Relaxed surfaces of Sr3IrO6 (P21/c)

Miller indices refer to the conventional cell with roughly a = 5.8 Å, b = 6.1 Å, c = 10.1 Å, beta = 124.6°. A slab's termination, or an adsorbate's site, needn't be the most stable one. Unless it was free, the lattice is the bulk crystal's, which may come from another functional.

A (111) slab with CO added as an adsorbate (CIr6O37Sr18, net moment 0.8 μB), relaxed in RPBE with the first 38 atoms held:
62
Lattice="8.5471 0 0 -0.3892 12.0088 0 0 0 24.4308" pbc="T T F"
O 0.396 1.815 6.498
O 4.223 0.195 6.95
O 0.263 4.686 6.968
O 7.915 10.593 6.972
Sr 6.722 0.492 7.286
O 6.599 3.014 7.347
Sr 4.043 9.821 7.526
Sr 1.814 0.128 7.707
O 6.492 8.374 7.664
Sr 4.239 2.595 7.822
Ir -0.03 3.034 7.873
O 1.627 9.453 7.906
Ir -0.293 9.045 8.003
Sr 6.674 5.728 8.059
Sr 2.092 5.661 8.412
O 1.903 3.089 8.506
O 0.17 7.292 8.82
O 8.242 1.406 9.041
O 4.441 5.108 9.217
O 7.902 4.124 9.428
O 4.627 10.854 9.476
O 8.087 9.87 9.688
O 4.713 1.592 9.898
O 3.736 7.657 10.031
O 2.153 11.897 10.309
Sr 5.957 9.075 10.84
Sr 1.81 9.202 10.781
O 2.326 5.436 10.96
Sr -0.065 5.982 10.965
Ir 4.208 5.982 10.965
O 6.091 6.528 10.971
Sr -0.26 11.987 10.965
Ir 4.014 11.987 10.965
Sr 6.607 2.762 11.15
Sr 2.46 2.889 11.091
O 6.264 0.068 11.622
O 4.681 4.308 11.9
O 3.704 10.372 12.033
O 0.334 2.108 12.142
O 0.624 7.881 12.403
O 3.777 1.102 12.56
O 3.99 6.787 12.864
O 0.008 10.671 12.966
O 8.211 4.722 13.138
O 6.589 8.709 13.178
Sr 6.359 6.346 13.666
Sr 1.758 6.064 13.774
O 6.729 2.508 13.887
Ir 0.171 2.96 13.858
Sr 4.383 2.971 13.913
O 2.074 3.616 13.918
Ir -0.116 8.885 13.931
Sr 4.045 8.956 14.002
Sr 1.862 11.71 14.027
Sr 7.077 0.05 14.075
O 1.718 9.283 14.567
O 0.583 1.409 14.85
O -0.194 7.263 14.871
O 7.436 9.936 15.518
O 5.291 10.618 15.561
C 6.142 9.616 15.7
O 5.73 8.432 15.903
